Relaxed point defects in BaZn7O8 (P3m1)

Each is one defect in a periodic cell, named by the atoms that it adds and removes. Nearby atoms may have rearranged, and its site needn't be the most stable one. Unless it was free, the lattice is the bulk crystal's, which may come from another functional.

One O vacancy (Ba6O47Zn42, charge +2), relaxed in r2SCAN:
95
Lattice="0 0 10.8404 10.0078 5.778 0 0 11.556 0" pbc="T T T"
Ba 0 0.001 0.864
O 1.679 2.958 1.887
O 0.001 5.741 1.866
O 6.608 5.748 1.889
O 1.728 8.624 1.883
O 4.976 8.682 1.865
O 8.335 8.738 1.887
O 3.403 11.527 1.886
O 8.284 14.399 1.888
O 5.039 14.463 1.867
O 3.337 5.776 2.506
O 6.673 11.555 2.506
Zn 0.004 3.848 2.623
Zn 3.427 3.84 2.623
Zn 1.615 6.669 2.624
Zn 4.969 6.821 2.624
Zn 3.339 9.629 2.618
Zn 6.584 9.618 2.622
Zn 8.395 12.446 2.627
Zn 5.041 12.601 2.624
Zn 6.679 15.408 2.626
Zn 2.389 1.378 2.75
Zn 7.617 7.159 2.75
Zn 0.002 8.795 2.744
O 3.298 3.507 4.523
O 8.156 6.847 4.504
O 1.392 6.946 4.522
O 5.318 6.876 4.525
O 6.712 9.285 4.522
O 0.002 9.415 4.499
O 1.85 12.623 4.502
O 4.688 12.655 4.522
O 8.615 12.72 4.527
O 3.351 9.623 4.648
O 0.002 3.865 4.653
O 6.662 15.4 4.655
Zn 1.648 2.857 5.334
Zn 0.002 5.814 5.303
Zn 6.707 5.774 5.335
Zn 5.036 8.648 5.302
Zn 8.362 8.639 5.333
Zn 1.657 8.7 5.328
Zn 3.299 11.551 5.332
Zn 4.974 14.425 5.303
Zn 8.357 14.476 5.334
Ba 3.333 5.774 5.432
Ba 6.668 11.554 5.432
Ba 0 11.554 5.618
O 1.634 2.839 7.337
O 5.021 2.899 7.301
O -0.001 5.758 7.302
O 6.731 5.771 7.338
O 8.376 8.617 7.335
O 1.643 8.723 7.331
O 4.989 8.674 7.301
O 3.276 11.548 7.334
O 8.366 14.498 7.337
O 0 -0.001 8.042
Zn 3.316 3.742 8.047
Zn 0.002 3.848 8.009
O 3.335 5.779 7.955
Zn 1.582 6.815 8.042
Zn 5.109 6.777 8.049
Zn 6.694 9.519 8.046
Zn 3.335 9.629 8.007
O 6.672 11.554 7.954
Zn 4.898 12.556 8.045
Zn 8.425 12.59 8.048
Zn 6.675 15.406 8.01
Zn 8.314 6.754 8.259
Zn 0.001 9.601 8.26
Zn 1.694 12.532 8.259
O 3.278 3.494 9.957
O 5.345 6.864 9.96
O 1.383 6.98 9.951
O 6.738 9.265 9.955
O 3.378 9.608 10.049
O 4.662 12.648 9.954
O 8.617 12.748 9.96
O 0.004 3.896 10.051
O 6.636 15.385 10.052
O 1.694 0.977 10.21
O 8.316 6.754 10.209
O 0 9.602 10.211
Zn 1.615 2.859 10.685
Zn 4.966 2.866 10.671
Zn 6.728 5.743 10.688
Zn 0.001 5.825 10.67
Zn 5.046 8.643 10.669
Zn 8.403 8.634 10.685
Zn 1.672 8.736 10.682
Zn 3.283 11.523 10.684
Zn 8.339 14.508 10.686
Ba 3.329 5.78 10.771
Ba 6.668 11.552 10.771

One Ba vacancy (Ba5O48Zn42, charge -2), loosely relaxed in r2SCAN:
95
Lattice="0 0 10.8404 10.0078 5.778 0 0 11.556 0" pbc="T T T"
Ba 3.331 5.778 0.041
Ba 6.674 11.553 0.041
O 1.648 2.941 1.909
O 6.636 5.731 1.909
O 0.001 5.779 1.914
O 1.728 8.658 1.908
O 5.008 8.664 1.914
O 8.363 8.722 1.908
O 3.372 11.509 1.909
O 5.005 14.444 1.914
O 8.285 14.435 1.909
O 0 -0.001 2.379
Zn 8.328 6.749 2.457
Zn 0.003 9.616 2.457
Zn 1.681 12.524 2.457
Zn 0.002 3.863 2.599
O 3.336 5.777 2.585
Zn 3.35 9.622 2.599
O 6.673 11.555 2.584
Zn 6.665 15.401 2.601
Zn 3.319 3.752 2.674
Zn 1.591 6.807 2.676
Zn 5.1 6.773 2.677
Zn 6.693 9.53 2.676
Zn 4.909 12.552 2.675
Zn 8.418 12.584 2.676
O 8.047 6.911 4.428
O 0.003 9.294 4.429
O 1.957 12.683 4.431
O 3.353 3.557 4.597
O 1.409 6.875 4.599
O 5.248 6.898 4.6
O 6.66 9.338 4.599
O 8.6 12.65 4.6
O 4.757 12.679 4.597
O 0.003 3.83 4.663
O 3.321 9.64 4.662
O 6.694 15.418 4.665
Zn 1.69 2.84 5.301
Zn 0.002 5.754 5.315
Zn 6.703 5.818 5.303
Ba 10.004 5.776 5.294
Zn 8.323 8.621 5.302
Zn 1.621 8.674 5.302
Zn 4.987 8.678 5.314
Zn 3.306 11.595 5.302
Zn 8.394 14.45 5.302
Zn 5.026 14.456 5.314
Ba 3.334 5.777 5.519
Ba 6.67 11.557 5.518
O 1.645 2.868 7.325
O 5.014 2.896 7.336
O -0.001 5.765 7.337
O 6.7 5.766 7.327
O 8.365 8.645 7.326
O 1.664 8.697 7.325
O 4.995 8.672 7.336
O 3.308 11.544 7.325
O 8.347 14.473 7.326
O -0.001 11.554 7.761
Zn 0.001 3.838 8.02
O 3.336 5.777 8.046
Zn 3.328 9.635 8.02
O 6.67 11.554 8.046
Zn 6.684 15.411 8.021
Zn 3.303 3.722 8.119
Zn 1.574 6.832 8.116
Zn 5.13 6.777 8.118
Zn 6.706 9.5 8.117
Zn 4.875 12.556 8.117
Zn 8.433 12.608 8.119
Zn 1.638 0.946 8.229
Zn 8.366 6.722 8.23
Zn 0.003 9.659 8.227
O 3.252 3.494 10.027
O 5.359 6.843 10.027
O 1.4 6.998 10.023
O 6.762 9.268 10.024
O 4.651 12.625 10.025
O 8.606 12.771 10.027
O 0.003 3.92 10.053
O 8.345 6.739 10.127
O 0.002 9.633 10.125
O 3.398 9.596 10.053
O 1.669 12.518 10.125
O 6.617 15.373 10.053
Zn 1.557 2.756 10.733
Zn 4.952 2.858 10.729
Zn 6.847 5.745 10.734
Zn 0.002 5.842 10.728
Zn 8.458 8.532 10.733
Zn 5.062 8.634 10.727
Zn 1.611 8.834 10.733
Zn 3.165 11.525 10.733
Zn 8.402 14.609 10.734

One Ba vacancy (Ba5O48Zn42, charge -1, atomic moments summing to 0.9 μB), loosely relaxed in r2SCAN:
95
Lattice="0 0 10.8404 10.0078 5.778 0 0 11.556 0" pbc="T T T"
Ba 3.326 5.788 0.035
Ba 6.664 11.541 0.035
O 1.645 2.934 1.905
O 6.645 5.731 1.906
O 0.001 5.782 1.907
O 1.723 8.666 1.903
O 5.011 8.663 1.907
O 8.368 8.713 1.904
O 3.364 11.51 1.904
O 5.003 14.443 1.908
O 8.289 14.441 1.906
O 10.006 5.776 2.374
Zn 8.328 6.748 2.488
Zn 0.002 9.615 2.487
Zn 1.68 12.523 2.484
Zn 0.004 3.868 2.603
O 3.335 5.778 2.568
Zn 3.354 9.621 2.602
O 6.672 11.554 2.568
Zn 6.661 15.398 2.604
Zn 3.318 3.753 2.676
Zn 1.592 6.808 2.678
Zn 5.099 6.771 2.678
Zn 6.694 9.53 2.678
Zn 4.908 12.552 2.676
Zn 8.415 12.583 2.678
O 8.052 6.908 4.449
O 0.002 9.299 4.449
O 1.95 12.681 4.449
O 3.351 3.559 4.597
O 1.41 6.878 4.6
O 5.248 6.894 4.6
O 6.663 9.339 4.6
O 4.757 12.676 4.597
O 8.597 12.651 4.6
O 0.003 3.836 4.666
O 3.325 9.638 4.665
O 6.69 15.416 4.667
Zn 1.688 2.847 5.299
Zn 0.001 5.761 5.314
Zn 6.698 5.813 5.301
Ba 10.007 5.777 5.312
Zn 8.327 8.628 5.3
Zn 1.628 8.675 5.299
Zn 4.992 8.674 5.312
Zn 3.309 11.591 5.299
Zn 8.386 14.448 5.3
Zn 5.021 14.454 5.313
Ba 3.332 5.777 5.512
Ba 6.668 11.556 5.512
O 1.644 2.869 7.332
O 5.013 2.895 7.343
O -0.001 5.768 7.344
O 6.702 5.765 7.335
O 8.37 8.644 7.333
O 1.667 8.702 7.332
O 4.998 8.67 7.344
O 3.307 11.541 7.331
O 8.345 14.474 7.334
O -0.001 11.554 7.787
Zn 0.005 3.847 8.023
Zn 3.337 9.632 8.023
Zn 6.678 15.408 8.023
Zn 3.305 3.727 8.115
O 3.333 5.782 8.055
Zn 1.573 6.834 8.11
Zn 5.127 6.776 8.114
Zn 6.706 9.5 8.112
O 6.67 11.55 8.055
Zn 4.879 12.555 8.113
Zn 8.43 12.605 8.114
Zn 8.354 6.732 8.172
Zn 0.003 9.642 8.172
Zn 1.659 12.51 8.177
O 3.239 3.489 10.026
O 5.38 6.83 10.027
O 1.388 7.029 10.02
O 6.786 9.242 10.023
O 4.633 12.619 10.024
O 8.602 12.79 10.027
O 1.682 0.97 10.096
O 0.007 3.924 10.062
O 8.322 6.75 10.095
O -0.001 9.61 10.095
O 3.404 9.594 10.063
O 6.616 15.372 10.061
Zn 1.556 2.767 10.743
Zn 4.941 2.853 10.732
Zn 6.835 5.725 10.747
Zn 8.476 8.55 10.746
Zn 5.076 8.623 10.731
Zn 1.631 8.839 10.745
Zn 3.173 11.514 10.743
Zn 10.006 11.634 10.731
Zn 8.381 14.605 10.746

One Zn vacancy (Ba6O48Zn41, charge -2), loosely relaxed in r2SCAN:
95
Lattice="0 0 10.8404 10.0078 5.778 0 0 11.556 0" pbc="T T T"
Ba 9.807 5.992 0.049
Ba 3.053 5.839 0.052
Ba 5.871 12.018 1.411
O 5.106 3.114 1.716
O 3.192 11.352 1.715
O 0.414 5.768 1.801
O 8.557 8.31 1.799
O 1.671 2.882 1.883
O 6.787 5.743 1.9
O 1.757 8.584 1.898
O 5.063 8.674 1.936
O 8.359 14.385 1.938
Zn 9.845 9.723 2.531
O 7.869 10.863 2.477
Zn 3.427 3.663 2.581
O 3.488 5.732 2.571
Zn 5.173 6.742 2.634
Zn 6.913 9.165 2.615
Zn 0.081 9.478 2.63
Zn 3.365 9.611 2.597
O 0.112 11.441 2.572
Zn 1.873 12.528 2.582
Zn 8.859 12.54 2.618
Zn 6.7 15.391 2.597
Zn 8.387 6.603 2.779
Zn 1.811 6.767 2.775
O 4.999 12.52 4.378
O 3.407 3.445 4.5
O 6.721 9.144 4.539
O 2.048 12.655 4.502
O 8.777 12.715 4.542
O 5.36 6.85 4.56
O 0.082 9.258 4.556
O 0.007 3.848 4.654
O 1.583 6.797 4.697
O 8.25 6.783 4.7
O 3.387 9.595 4.656
O 6.727 15.38 4.655
Zn 1.687 2.875 5.187
Zn 3.533 11.602 5.181
Zn 5.065 14.248 5.18
Zn 6.755 5.739 5.323
Zn 1.744 8.612 5.321
Zn 5.05 8.614 5.337
Ba 6.904 11.413 5.33
Zn 8.407 14.429 5.339
Zn 0.08 5.764 5.365
Zn 8.393 8.603 5.364
Ba 3.547 5.608 5.503
Ba 0.252 11.457 5.505
O 1.578 2.939 7.245
O 4.936 2.936 7.252
O 6.549 5.794 7.327
O 1.591 8.764 7.325
O 3.259 11.589 7.253
O 4.965 8.719 7.368
O 8.248 8.78 7.362
O 9.863 11.577 7.364
O 8.274 14.451 7.369
O 6.576 11.61 7.795
Zn 1.687 1.069 8.044
Zn 3.252 3.778 8.043
Zn 6.596 3.868 7.964
O 3.225 5.845 8.008
O 9.893 5.838 8.009
Zn 1.466 6.837 8.025
Zn 8.155 6.865 8.025
Zn 3.282 9.685 7.962
Zn 9.936 9.669 8.023
Zn 4.904 12.575 8.087
Zn 4.999 6.85 8.165
Zn 9.91 15.355 8.167
Zn 6.58 9.713 8.296
Zn 8.22 12.554 8.297
O 1.849 1.154 9.945
O 3.261 3.597 9.943
O 1.109 6.988 9.906
O 7.845 7.106 9.906
O 6.635 3.966 9.991
O 3.218 9.606 9.989
O 4.776 12.651 10.002
O 5.096 6.975 10.094
O 9.95 9.664 10.053
O 9.851 15.21 10.096
O 6.538 9.79 10.243
O 8.136 12.555 10.243
Zn 4.969 2.963 10.587
Zn 3.255 11.55 10.587
Zn 1.615 2.92 10.739
Zn 6.571 5.87 10.725
Zn 1.54 8.709 10.725
Zn 4.962 8.808 10.745
Zn 8.166 8.875 10.734
Zn 9.744 11.605 10.734
Zn 8.196 14.411 10.746

One interstitial O atom (Ba6O49Zn42, charge -2), loosely relaxed in r2SCAN:
97
Lattice="0 0 10.8404 10.0078 5.778 0 0 11.556 0" pbc="T T T"
Ba 6.658 11.613 0.041
Ba 3.333 5.714 0.079
Ba 9.998 17.269 0.073
O 4.884 2.914 1.661
O 8.438 14.464 1.664
O 1.59 2.851 1.908
O 6.669 5.699 1.879
O 0.011 5.763 1.928
O 1.729 8.632 1.903
O 4.984 8.661 1.944
O 8.341 8.668 1.943
O 3.306 11.538 1.925
Zn 6.663 15.312 2.339
O 6.668 11.469 2.531
Zn 3.309 3.701 2.604
O 3.355 5.738 2.592
Zn 0.009 9.477 2.601
Zn 3.34 9.655 2.611
Zn 9.988 9.655 2.615
O 9.974 17.291 2.592
Zn 1.583 6.753 2.718
Zn 5.089 6.758 2.66
Zn 8.245 6.766 2.658
Zn 6.66 9.514 2.729
Zn 1.741 12.523 2.724
Zn 5.068 12.72 2.741
Zn 8.275 12.706 2.737
O 6.656 13.986 3.713
O 3.363 3.437 4.501
O 9.97 14.992 4.497
O 1.762 1.02 4.649
O 0.057 3.817 4.648
O 1.544 6.797 4.642
O 5.245 7.008 4.555
O 8.08 7.014 4.553
O 3.264 9.59 4.645
O 4.562 12.55 4.595
O 8.754 12.554 4.601
O 6.662 9.388 4.662
Zn 5.146 14.411 5.143
Zn 8.18 14.42 5.128
Zn 1.704 2.822 5.302
Zn 1.618 8.596 5.302
Zn 4.956 8.75 5.333
Zn 8.371 8.756 5.332
Zn 3.211 11.483 5.345
Zn 0.096 5.711 5.353
Ba 6.655 11.68 5.42
Ba 3.495 5.64 5.481
Zn 6.662 6.088 5.47
Ba 9.817 17.187 5.483
O 6.672 4.175 5.584
O 1.627 2.888 7.313
O 1.696 8.668 7.312
O 4.936 14.391 7.285
O 8.396 14.391 7.294
O 0.053 5.725 7.357
O 4.954 8.738 7.353
O 8.379 8.744 7.354
O 3.263 11.499 7.352
O 6.667 6.023 7.494
Zn 6.671 3.921 7.641
Zn 3.327 3.736 8.027
O 3.345 5.792 8.003
O 9.985 5.791 8.003
O 6.661 11.564 7.958
Zn 4.883 12.545 8.021
Zn 8.437 12.546 8.021
Zn 10.002 15.291 8.032
Zn 1.719 1.009 8.086
Zn 0.031 3.86 8.077
Zn 1.6 6.789 8.085
Zn 3.298 9.634 8.074
Zn 6.664 9.575 8.084
Zn 5.033 6.878 8.162
Zn 8.301 6.884 8.163
O 3.256 3.525 9.922
O 6.667 3.862 9.936
O 0.07 9.303 9.927
O 4.691 12.631 9.929
O 8.633 12.627 9.931
O 1.888 1.091 10.007
O 1.432 6.87 10.005
O 6.667 9.351 10.009
O 5.234 6.921 10.082
O 8.091 6.924 10.081
O 3.339 9.636 10.108
O 9.997 9.638 10.112
Zn 4.984 2.89 10.524
Zn 8.348 14.444 10.523
Zn 6.663 5.748 10.649
Zn 1.643 2.856 10.745
Zn 1.687 8.635 10.741
Zn 0.005 5.811 10.785
Zn 5.012 8.7 10.787
Zn 8.323 8.7 10.788
Zn 3.315 11.588 10.786

One interstitial O atom (Ba6O49Zn42, charge -1, atomic moments summing to 0.9 μB), relaxed in r2SCAN:
97
Lattice="0 0 10.8404 10.0078 5.778 0 0 11.556 0" pbc="T T T"
Ba 6.661 11.56 0.047
Ba 3.314 5.714 0.064
Ba 10.006 17.27 0.066
O 4.937 2.861 1.727
O 8.388 14.41 1.728
O 1.617 2.848 1.899
O 0.031 5.739 1.891
O 6.668 5.696 1.875
O 1.701 8.625 1.9
O 4.999 8.698 1.93
O 8.326 8.695 1.932
O 3.291 11.521 1.896
Zn 6.664 15.309 2.355
Zn 3.327 3.705 2.612
O 3.376 5.739 2.582
Zn 5.101 6.782 2.639
Zn 8.236 6.779 2.643
Zn 3.321 9.626 2.597
Zn 10.004 9.625 2.598
O 6.665 11.569 2.565
Zn 9.994 15.256 2.614
O 9.957 17.289 2.585
Zn 1.604 6.741 2.704
Zn 6.662 9.563 2.74
Zn 1.712 12.521 2.705
Zn 4.915 12.602 2.667
Zn 8.418 12.596 2.67
O 6.67 14.296 4.003
O 3.33 3.484 4.517
O 5.253 7.048 4.534
O 8.078 7.046 4.536
O 4.577 12.577 4.547
O 10.002 15.034 4.518
O 1.786 1.044 4.625
O 0.054 3.831 4.627
O 1.536 6.821 4.623
O 3.271 9.611 4.627
O 8.756 12.569 4.55
O 6.668 9.451 4.667
Zn 5.025 14.404 5.232
Zn 8.306 14.397 5.234
Zn 1.683 2.839 5.305
Zn 0.098 5.72 5.326
Zn 1.644 8.615 5.306
Zn 4.965 8.791 5.317
Zn 8.371 8.788 5.319
Zn 3.23 11.502 5.321
Ba 6.666 11.743 5.425
Ba 3.493 5.699 5.478
Ba 9.838 5.691 5.478
Zn 6.663 6.158 5.472
O 6.666 4.229 5.628
O 1.632 2.872 7.314
O 0.037 5.717 7.332
O 1.688 8.656 7.316
O 4.947 8.71 7.335
O 8.377 8.717 7.336
O 3.277 11.498 7.328
O 4.942 14.382 7.3
O 8.38 14.379 7.304
O 6.666 5.982 7.48
Zn 6.661 3.896 7.734
Zn 3.315 3.732 8.045
Zn 0.027 3.842 8.049
O 3.338 5.775 8.006
O 9.984 5.774 8.006
Zn 3.298 9.626 8.049
O 6.66 11.539 7.953
Zn 4.89 12.521 8.03
Zn 8.431 12.517 8.036
Zn 10.006 15.287 8.047
Zn 1.59 6.772 8.082
Zn 6.658 9.55 8.055
Zn 1.722 12.546 8.083
Zn 5.024 6.865 8.165
Zn 8.305 6.873 8.165
O 3.288 3.507 9.944
O 0.036 9.285 9.946
O 4.711 12.611 9.939
O 8.613 12.608 9.945
O 6.665 15.396 9.943
O 1.417 6.866 9.994
O 6.666 9.326 9.977
O 1.9 12.639 9.996
O 5.233 6.906 10.079
O 8.089 6.91 10.076
O 3.329 9.613 10.086
O 10.003 9.609 10.086
Zn 4.995 14.412 10.569
Zn 8.334 14.412 10.57
Zn 1.653 2.846 10.733
Zn 6.662 5.741 10.656
Zn 0.007 5.768 10.731
Zn 1.674 8.626 10.733
Zn 3.314 11.549 10.735
Zn 5.013 8.695 10.766
Zn 8.317 8.694 10.769

One interstitial Ba atom (Ba7O48Zn42, charge +2), loosely relaxed in r2SCAN:
97
Lattice="0 0 10.8404 10.0078 5.778 0 0 11.556 0" pbc="T T T"
Ba 9.911 5.743 0.033
Ba 3.294 5.811 0.037
Ba 6.573 11.544 0.135
O 2.574 11.203 1.604
O 4.934 3.454 1.686
O 6.626 5.942 1.834
O 1.662 2.852 1.925
O 0.136 5.65 1.853
O 1.493 8.581 1.874
O 8.336 8.724 1.909
O 4.916 8.814 1.926
O 8.218 14.427 1.953
Zn 6.628 4.077 2.437
Zn 3.118 9.543 2.538
Zn 8.708 12.497 2.528
Ba 4.312 12.695 2.543
Zn 1.388 0.938 2.591
Zn 3.258 4.006 2.6
O 9.756 5.737 2.597
O 3.314 5.941 2.593
Zn 10.005 9.576 2.599
Zn 1.568 6.807 2.688
Zn 5.066 6.91 2.665
Zn 8.138 6.874 2.703
Zn 6.668 9.601 2.675
O 6.854 11.69 2.702
Zn 9.903 15.303 2.674
Zn 6.792 13.3 3.903
O 3.48 3.412 4.443
O 2.223 12.581 4.379
O 6.697 9.208 4.526
O 0.026 3.789 4.643
O 5.292 6.819 4.577
O 8.131 6.756 4.636
O 1.379 6.874 4.609
O 0.047 9.329 4.587
O 3.359 9.621 4.602
O 8.575 12.706 4.558
O 6.691 15.206 4.564
O 5.193 12.576 5.001
Zn 1.767 2.805 5.171
Zn 0.035 5.733 5.308
Zn 6.687 5.709 5.315
Zn 8.367 8.521 5.294
Zn 5.011 8.616 5.266
Zn 1.718 8.655 5.309
Ba 3.347 5.691 5.416
Zn 3.534 11.492 5.413
Ba 0.2 11.579 5.422
Zn 8.552 14.439 5.517
Zn 4.964 2.871 5.567
Ba 7.063 11.156 5.876
O 1.599 2.878 7.175
O 6.604 5.714 7.291
O 1.63 8.682 7.298
O 4.973 8.681 7.281
O 8.268 8.7 7.3
O 9.863 11.525 7.306
O 3.294 11.521 7.368
O 8.264 14.413 7.417
O 4.942 2.927 7.494
O 3.258 5.793 7.919
O 9.941 5.761 7.916
Zn 1.672 1.031 8.03
Zn 1.518 6.784 8.02
Zn 5.012 6.77 8.024
Zn 8.212 6.764 8.015
Zn 3.301 9.569 7.995
Zn 9.962 9.589 7.974
Zn 3.188 3.795 8.07
Zn 6.636 3.872 8.076
Zn 9.985 15.33 8.094
O 6.581 11.549 8.231
Zn 4.857 12.555 8.209
Zn 6.583 9.408 8.251
Zn 8.377 12.583 8.274
O 1.795 1.134 9.914
O 1.328 6.862 9.919
O 5.201 6.925 9.926
O 8.039 6.923 9.914
O 3.215 3.58 9.954
O 3.258 9.529 10.004
O 9.968 9.586 10.013
O 9.921 15.071 9.983
O 6.665 3.895 10.077
O 6.624 9.306 10.129
O 8.548 12.628 10.168
O 4.588 12.682 10.165
Zn 3.125 11.445 10.55
Zn 4.939 2.999 10.595
Zn 1.615 2.866 10.726
Zn 0.001 5.693 10.665
Zn 6.623 5.855 10.659
Zn 1.566 8.614 10.702
Zn 8.328 8.642 10.731
Zn 4.922 8.655 10.752
Zn 8.272 14.442 10.758

One interstitial Zn atom (Ba6O48Zn43, charge +2), loosely relaxed in r2SCAN:
97
Lattice="0 0 10.8404 10.0078 5.778 0 0 11.556 0" pbc="T T T"
Ba 3.327 5.792 0.083
Ba 6.69 11.533 0.087
Ba 9.996 17.326 0.081
Zn 3.339 13.476 0.786
O 1.747 2.846 1.829
O 3.335 11.64 1.83
O 4.935 14.4 1.827
O 0.023 5.738 1.907
O 6.65 5.738 1.909
O 1.691 8.706 1.907
O 4.984 8.704 1.908
O 8.387 8.667 1.907
O 8.299 14.442 1.908
Zn 0.011 3.847 2.613
O 3.337 5.811 2.605
O 9.977 5.761 2.607
Zn 3.338 9.636 2.612
O 6.701 11.538 2.607
Zn 6.676 15.405 2.616
Zn 1.584 6.811 2.679
Zn 5.087 6.811 2.681
Zn 8.236 6.779 2.681
Zn 6.694 9.521 2.68
Zn 8.443 12.552 2.681
Zn 9.991 15.3 2.681
Zn 1.652 0.965 2.785
Zn 3.355 3.862 2.783
Zn 5.012 12.513 2.785
O 0.025 3.839 4.645
O 1.409 6.901 4.577
O 5.263 6.898 4.58
O 8.074 6.886 4.579
O 6.685 9.326 4.578
O 3.34 9.651 4.644
O 8.608 12.66 4.58
O 10.002 15.104 4.579
O 6.657 15.396 4.647
O 3.341 3.553 4.654
O 1.925 12.666 4.656
O 4.743 12.67 4.654
Zn 0.015 5.785 5.303
Zn 6.662 5.787 5.305
Zn 1.657 8.674 5.303
Zn 5.023 8.672 5.303
Zn 8.343 8.652 5.303
Zn 8.346 14.427 5.304
Zn 1.671 2.89 5.373
Zn 3.336 11.551 5.373
Zn 5.011 14.447 5.374
Ba 3.338 5.82 5.528
Ba 9.967 5.756 5.529
Ba 6.705 11.534 5.531
O 6.692 5.775 7.313
O 1.68 8.648 7.311
O 4.994 8.646 7.312
O 8.331 8.684 7.311
O 9.987 11.553 7.312
O 8.35 14.461 7.312
O 1.644 2.898 7.407
O 3.334 11.522 7.407
O 5.029 14.457 7.407
Zn 3.337 9.554 7.948
Zn 9.949 9.662 7.946
Zn 6.736 15.441 7.946
O 0.031 0.017 8.063
Zn 3.336 3.752 8.137
O 3.335 5.738 8.062
Zn 1.572 6.77 8.094
Zn 5.097 6.769 8.094
Zn 8.265 6.808 8.094
Zn 0.022 9.532 8.092
Zn 6.651 9.533 8.093
O 6.638 11.574 8.064
Zn 1.753 12.563 8.141
Zn 4.916 12.565 8.137
Zn 8.412 12.583 8.094
O 1.391 6.865 9.998
O 5.275 6.86 10.001
O 8.093 6.918 9.998
O 0.032 9.33 9.997
O 6.642 9.328 9.998
O 3.338 9.468 10.008
O 9.872 9.707 10.005
O 8.582 12.693 10
O 6.812 15.487 10.007
O 3.336 3.474 10.115
O 1.988 12.7 10.119
O 4.678 12.705 10.114
Zn 1.429 3.023 10.518
Zn 5.243 3.027 10.51
Zn 3.333 11.277 10.517
Zn 6.698 5.828 10.753
Zn 1.638 8.616 10.752
Zn 5.036 8.614 10.752
Zn 8.283 8.667 10.752
Zn 9.98 11.604 10.751
Zn 8.401 14.443 10.752

O in place of one Ba atom (Ba5O49Zn42, charge -2), loosely relaxed in r2SCAN:
96
Lattice="0 0 10.8404 10.0078 5.778 0 0 11.556 0" pbc="T T T"
Ba 3.347 5.811 0.035
Ba 6.671 11.595 0.035
O 9.971 16.712 1.394
O 1.689 3.017 1.89
O 0.001 5.749 1.905
O 6.635 5.736 1.905
O 1.799 8.524 1.866
O 4.992 8.665 1.905
O 8.318 8.793 1.89
O 3.373 11.512 1.908
O 8.203 14.289 1.862
O 5.015 14.447 1.903
O 0.001 0.463 2.446
Zn 10.003 15.097 2.411
Zn 1.847 1.104 2.493
Zn 8.16 6.881 2.502
Zn 0.001 3.839 2.593
O 3.367 5.766 2.584
Zn 3.317 9.605 2.577
O 6.635 11.54 2.584
Zn 6.696 15.385 2.571
Zn 3.366 3.776 2.671
Zn 1.608 6.721 2.671
Zn 5.087 6.784 2.669
Zn 6.641 9.552 2.671
Zn 8.398 12.49 2.669
Zn 4.92 12.567 2.667
O -0.001 9.279 4.346
O 1.968 1.138 4.462
O 8.035 6.919 4.466
O 3.354 3.562 4.593
O 6.691 3.864 4.637
O 1.401 6.862 4.583
O 5.251 6.904 4.591
O 6.655 9.338 4.593
O 3.318 9.643 4.64
O 8.598 12.634 4.584
O 4.751 12.688 4.587
O 0.002 3.828 4.653
Zn 1.623 8.669 5.248
Zn 8.383 14.443 5.247
Ba 10.004 17.307 5.23
Zn 1.69 2.857 5.308
Zn 5.025 2.904 5.314
Zn 6.691 5.809 5.305
Zn 8.323 8.637 5.307
Zn 4.984 8.68 5.314
Zn 10.007 11.527 5.314
Zn 3.315 11.591 5.306
Ba 3.337 5.785 5.517
Ba 6.658 11.56 5.514
O 1.649 2.903 7.317
O 5.02 2.901 7.333
O 0.003 5.779 7.322
O 6.701 5.764 7.316
O 1.676 8.697 7.262
O 4.99 8.679 7.333
O 8.363 8.686 7.315
O 3.308 11.541 7.316
O 8.334 14.473 7.262
O -0.001 0.013 7.68
Zn 0.003 3.862 8.021
O 3.348 5.797 8.034
Zn 3.317 9.637 8.023
O 6.664 11.574 8.032
Zn 6.693 15.415 8.021
Zn 3.314 3.746 8.113
Zn 1.575 6.847 8.099
Zn 5.143 6.78 8.121
Zn 6.695 9.525 8.112
Zn 4.867 12.558 8.118
Zn 8.434 12.622 8.098
Zn 10.004 15.439 8.118
Zn 1.629 0.963 8.178
Zn 8.376 6.747 8.172
O 3.26 3.526 10.018
O 0.004 3.927 10.045
O 5.387 6.859 10.026
O 1.408 6.989 10
O 6.753 9.306 10.017
O 0.003 9.552 9.991
O 4.635 12.638 10.024
O 8.615 12.76 9.998
O 6.629 15.381 10.048
O 1.677 1.003 10.069
O 8.34 6.784 10.064
O 3.388 9.61 10.051
Zn 1.562 2.777 10.716
Zn 4.952 2.877 10.717
Zn 0.01 5.846 10.715
Zn 6.894 5.751 10.72
Zn 8.449 8.556 10.716
Zn 5.063 8.655 10.718
Zn 1.595 8.839 10.717
Zn 3.13 11.537 10.723
Zn 8.421 14.61 10.716
